Relaxed structures from a DFT study of these cases:
- O in place of one Ta atom in the top plane of the Ta(110) surface
- O in place of one Ta atom 2.2 Å below the Ta(110) surface
- O in place of one Ta atom 4.6 Å below the Ta(110) surface

They can include metastable forms, forms that only their symmetry keeps from distorting, and reference structures, such as a clean host or a free molecule. Many lattices were held, and may come from another functional. Learned potentials proposed many of the starting structures, and made any amorphous part.

A slab (1 O and 47 Ta atoms), relaxed in rev-vdW-DF2 with the first 16 atoms held:
48
Lattice="8.0841 0 0 -2.6947 7.6218 0 0 0 25.2" pbc="T T F"
Ta 4.042 0 5.5
Ta 6.737 0.953 5.5
Ta 1.347 1.906 5.5
Ta 4.042 2.858 5.5
Ta -1.347 3.811 5.5
Ta 1.347 4.764 5.5
Ta 4.042 5.716 5.5
Ta -1.347 6.669 5.5
Ta 0 0 7.834
Ta 2.695 0.953 7.834
Ta 5.389 1.906 7.834
Ta 0 2.858 7.834
Ta 2.695 3.811 7.834
Ta 5.389 4.764 7.834
Ta 0 5.716 7.834
Ta 2.695 6.669 7.834
Ta 4.041 0.002 10.143
Ta 4.045 5.715 10.143
Ta 6.735 0.95 10.157
Ta 1.345 1.908 10.16
Ta 4.042 2.858 10.154
Ta -1.344 3.809 10.156
Ta 1.35 4.767 10.157
Ta -1.346 6.671 10.154
Ta 0.018 0.01 12.482
Ta 2.689 0.959 12.517
Ta 5.399 1.943 12.488
Ta 0.002 2.859 12.518
Ta 2.693 3.793 12.482
Ta 5.396 4.761 12.503
Ta -0.03 5.698 12.488
Ta 2.688 6.675 12.476
Ta 4.034 0.009 14.838
Ta 6.716 0.937 14.768
Ta 4.041 2.872 14.822
Ta 1.358 4.792 14.767
Ta 4.016 5.737 14.797
Ta -1.359 6.669 14.822
Ta -1.338 3.807 14.932
Ta 1.358 1.9 14.952
Ta 0.036 0.139 16.968
Ta 5.521 2.032 16.96
Ta 2.578 3.735 16.968
Ta -0.072 5.555 16.959
Ta 2.908 0.805 17.139
Ta 2.666 6.692 17.09
O 6.695 3.843 17.206
Ta 5.014 5.032 17.193

A slab (1 O and 47 Ta atoms), relaxed in rev-vdW-DF2 with the first 16 atoms held:
48
Lattice="8.0841 0 0 -2.6947 7.6218 0 0 0 25.2" pbc="T T F"
Ta 4.042 0 5.5
Ta 6.737 0.953 5.5
Ta 1.347 1.906 5.5
Ta 4.042 2.858 5.5
Ta -1.347 3.811 5.5
Ta 1.347 4.764 5.5
Ta 4.042 5.716 5.5
Ta -1.347 6.669 5.5
Ta 0 0 7.834
Ta 2.695 0.953 7.834
Ta 5.389 1.906 7.834
Ta 0 2.858 7.834
Ta 2.695 3.811 7.834
Ta 5.389 4.764 7.834
Ta 0 5.716 7.834
Ta 2.695 6.669 7.834
Ta 4.037 0 10.143
Ta 6.733 0.948 10.148
Ta 4.044 5.712 10.143
Ta 1.343 1.912 10.16
Ta 4.045 2.855 10.158
Ta -1.34 3.809 10.16
Ta 1.349 4.766 10.155
Ta -1.351 6.67 10.158
Ta 0.01 0.004 12.486
Ta 2.683 0.958 12.503
Ta 5.389 1.916 12.486
Ta -0.004 2.853 12.529
Ta 2.684 3.8 12.488
Ta 5.398 4.754 12.503
Ta -0.006 5.702 12.488
Ta 2.697 6.672 12.482
Ta 4.024 0.002 14.844
Ta 6.715 0.921 14.773
Ta 4.032 2.856 14.781
Ta 1.37 4.796 14.834
Ta 4.05 5.7 14.844
Ta -1.346 6.659 14.781
Ta 1.312 1.91 14.951
Ta -1.331 3.779 14.951
Ta 0.005 0.006 17.024
Ta 5.395 1.911 17.024
Ta 2.686 3.709 16.987
Ta -0.093 5.674 16.987
Ta 2.785 0.835 17.083
Ta 5.249 4.809 17.084
Ta 2.628 6.573 17.118
O 6.425 0.51 18.08

A slab (1 O and 47 Ta atoms), relaxed in rev-vdW-DF2 with the first 16 atoms held:
48
Lattice="8.0841 0 0 -2.6947 7.6218 0 0 0 25.2" pbc="T T F"
Ta 4.042 0 5.5
Ta 6.737 0.953 5.5
Ta 1.347 1.906 5.5
Ta 4.042 2.858 5.5
Ta -1.347 3.811 5.5
Ta 1.347 4.764 5.5
Ta 4.042 5.716 5.5
Ta -1.347 6.669 5.5
Ta 0 0 7.834
Ta 2.695 0.953 7.834
Ta 5.389 1.906 7.834
Ta 0 2.858 7.834
Ta 2.695 3.811 7.834
Ta 5.389 4.764 7.834
Ta 0 5.716 7.834
Ta 2.695 6.669 7.834
Ta 6.712 0.976 10.116
Ta 4.036 5.707 10.147
Ta -1.317 6.653 10.116
Ta 4.025 0.014 10.167
Ta 1.345 1.902 10.158
Ta 4.039 2.842 10.171
Ta -1.328 3.8 10.167
Ta 1.333 4.755 10.171
Ta 5.264 7.444 12.274
Ta 5.403 1.916 12.513
Ta 2.73 3.861 12.486
Ta 5.421 4.72 12.483
Ta 0.005 5.733 12.513
Ta 2.643 6.685 12.483
Ta 2.603 1.015 12.606
Ta 0.089 2.793 12.606
O 0.758 1.072 13.728
Ta 4.141 0.025 14.789
Ta 6.913 1.029 14.807
Ta -1.357 3.913 14.788
Ta 4.075 5.763 14.826
Ta -1.334 6.862 14.807
Ta 4.027 2.891 14.873
Ta 1.383 4.761 14.873
Ta 2.694 1.111 16.81
Ta 0.15 2.91 16.809
Ta 5.491 4.844 17.049
Ta 2.737 6.792 17.05
Ta 0.035 0.049 17.136
Ta 5.485 1.988 17.06
Ta 2.813 3.979 17.142
Ta 0.046 5.835 17.059

A slab (1 O and 47 Ta atoms), relaxed in rev-vdW-DF2 with the first 16 atoms held:
48
Lattice="8.0841 0 0 -2.6947 7.6218 0 0 0 25.2" pbc="T T F"
Ta 4.042 0 5.5
Ta 6.737 0.953 5.5
Ta 1.347 1.906 5.5
Ta 4.042 2.858 5.5
Ta -1.347 3.811 5.5
Ta 1.347 4.764 5.5
Ta 4.042 5.716 5.5
Ta -1.347 6.669 5.5
Ta 0 0 7.834
Ta 2.695 0.953 7.834
Ta 5.389 1.906 7.834
Ta 0 2.858 7.834
Ta 2.695 3.811 7.834
Ta 5.389 4.764 7.834
Ta 0 5.716 7.834
Ta 2.695 6.669 7.834
Ta 6.735 0.969 10.143
Ta 4.043 2.842 10.149
Ta 1.332 4.759 10.149
Ta 4.042 5.716 10.139
Ta -1.332 6.673 10.143
Ta 4.028 0.008 10.163
Ta 1.348 1.907 10.167
Ta -1.335 3.801 10.163
Ta 2.728 3.858 12.446
Ta 5.359 7.578 12.443
Ta 5.382 1.915 12.49
Ta 0.057 2.801 12.55
Ta 5.401 4.756 12.477
Ta 0.012 5.712 12.49
Ta 2.683 6.677 12.477
Ta 2.622 0.988 12.55
Ta 6.7 3.877 14.742
Ta 1.422 7.609 14.742
Ta 6.803 1.01 14.827
Ta 3.957 2.887 14.84
Ta 1.403 4.693 14.84
Ta 4.071 5.757 14.845
Ta -1.315 6.751 14.827
O 1.999 2.826 15.829
Ta 2.584 1.013 16.707
Ta 0.095 2.774 16.706
Ta 5.352 1.962 17.042
Ta 0.066 5.7 17.041
Ta 5.52 4.76 17.054
Ta 2.648 6.792 17.054
Ta 5.337 7.548 17.124
Ta 2.89 4.088 17.316

A slab (1 O and 47 Ta atoms), relaxed in rev-vdW-DF2 with the first 16 atoms held:
48
Lattice="8.0841 0 0 -2.6947 7.6218 0 0 0 25.2" pbc="T T F"
Ta 4.042 0 5.5
Ta 6.737 0.953 5.5
Ta 1.347 1.906 5.5
Ta 4.042 2.858 5.5
Ta -1.347 3.811 5.5
Ta 1.347 4.764 5.5
Ta 4.042 5.716 5.5
Ta -1.347 6.669 5.5
Ta 0 0 7.834
Ta 2.695 0.953 7.834
Ta 5.389 1.906 7.834
Ta 0 2.858 7.834
Ta 2.695 3.811 7.834
Ta 5.389 4.764 7.834
Ta 0 5.716 7.834
Ta 2.695 6.669 7.834
Ta 4.037 0.005 10.144
Ta 6.737 0.956 10.147
Ta 1.345 4.764 10.147
Ta 4.059 5.706 10.134
Ta 1.339 1.913 10.165
Ta 4.028 2.838 10.155
Ta 6.732 3.816 10.16
Ta -1.332 6.691 10.155
Ta 2.745 6.637 12.438
Ta 0.007 0.014 12.47
Ta 5.4 1.91 12.474
Ta -0.013 2.871 12.54
Ta 2.687 3.804 12.47
Ta 5.403 4.757 12.496
Ta 0.002 5.709 12.474
Ta 2.68 0.966 12.556
Ta 6.738 0.911 14.811
O 2.615 1.013 14.797
Ta 4.008 2.807 14.812
Ta 1.391 4.782 14.811
Ta 4.103 5.677 14.819
Ta -1.307 6.723 14.812
Ta 1.61 7.44 14.819
Ta 6.694 3.845 14.895
Ta 0.991 2.162 15.21
Ta 2.889 0.819 17.032
Ta 5.463 1.952 16.981
Ta 2.743 3.779 17.041
Ta -0.015 5.637 16.98
Ta -2.644 7.592 17.041
Ta 5.298 4.832 17.088
Ta 2.734 6.646 17.169

A slab (1 O and 47 Ta atoms), relaxed in rev-vdW-DF2 with the first 16 atoms held:
48
Lattice="8.0841 0 0 -2.6947 7.6218 0 0 0 25.2" pbc="T T F"
Ta 4.042 0 5.5
Ta 6.737 0.953 5.5
Ta 1.347 1.906 5.5
Ta 4.042 2.858 5.5
Ta -1.347 3.811 5.5
Ta 1.347 4.764 5.5
Ta 4.042 5.716 5.5
Ta -1.347 6.669 5.5
Ta 0 0 7.834
Ta 2.695 0.953 7.834
Ta 5.389 1.906 7.834
Ta 0 2.858 7.834
Ta 2.695 3.811 7.834
Ta 5.389 4.764 7.834
Ta 0 5.716 7.834
Ta 2.695 6.669 7.834
Ta -1.342 3.831 10.092
Ta 1.335 4.771 10.108
Ta -1.346 6.667 10.143
Ta 1.329 7.608 10.092
Ta 6.712 0.969 10.225
Ta 1.333 1.904 10.158
Ta 4.038 5.729 10.158
Ta 4.066 2.84 10.266
O 4.134 2.792 12.444
Ta 2.846 1.053 12.46
Ta -0.17 2.766 12.464
Ta 2.401 4.017 12.46
Ta 5.343 4.585 12.46
Ta 0.005 5.711 12.48
Ta 2.724 6.858 12.463
Ta -2.57 7.532 12.456
Ta 4.056 2.846 14.649
Ta 6.694 0.981 14.697
Ta 1.328 1.915 14.765
Ta -1.349 3.841 14.842
Ta 1.325 4.777 14.812
Ta 4.024 5.728 14.765
Ta -1.361 6.677 14.783
Ta 1.317 7.611 14.842
Ta 8.065 0.011 16.971
Ta 2.686 1 17.019
Ta 5.374 1.914 16.993
Ta -0.008 2.844 17.029
Ta 2.696 3.807 16.997
Ta 5.339 4.752 17.019
Ta -0.022 5.729 17.017
Ta 2.703 6.678 17.03

A slab (1 O and 47 Ta atoms), relaxed in rev-vdW-DF2 with the first 16 atoms held:
48
Lattice="8.0841 0 0 -2.6947 7.6218 0 0 0 25.2" pbc="T T F"
Ta 4.042 0 5.5
Ta 6.737 0.953 5.5
Ta 1.347 1.906 5.5
Ta 4.042 2.858 5.5
Ta -1.347 3.811 5.5
Ta 1.347 4.764 5.5
Ta 4.042 5.716 5.5
Ta -1.347 6.669 5.5
Ta 0 0 7.834
Ta 2.695 0.953 7.834
Ta 5.389 1.906 7.834
Ta 0 2.858 7.834
Ta 2.695 3.811 7.834
Ta 5.389 4.764 7.834
Ta 0 5.716 7.834
Ta 2.695 6.669 7.834
Ta -1.23 3.976 9.979
Ta 1.313 7.574 10.128
Ta 1.333 1.893 10.174
Ta 1.393 4.749 10.157
Ta 4.035 5.698 10.174
Ta -1.377 6.707 10.157
Ta 6.661 1.006 10.261
Ta 4.117 2.805 10.261
O 5.959 2.711 11.429
Ta 2.74 0.942 12.491
Ta -0.194 2.749 12.462
Ta 2.578 3.798 12.492
Ta 5.351 4.544 12.462
Ta -0.036 5.665 12.489
Ta 2.669 6.708 12.491
Ta 5.416 7.507 12.493
Ta 6.623 0.873 14.724
Ta 4.005 2.724 14.724
Ta 1.274 1.803 14.786
Ta 6.685 3.737 14.841
Ta 1.284 4.648 14.799
Ta 3.97 5.613 14.786
Ta -1.436 6.571 14.799
Ta 1.25 7.484 14.862
Ta 5.316 1.801 17
Ta -0.068 2.734 17.035
Ta 2.626 3.706 17.006
Ta 5.295 4.658 17.035
Ta -0.077 5.607 17.029
Ta 5.314 7.522 17.007
Ta 2.619 0.869 17.051
Ta 2.641 6.569 17.05
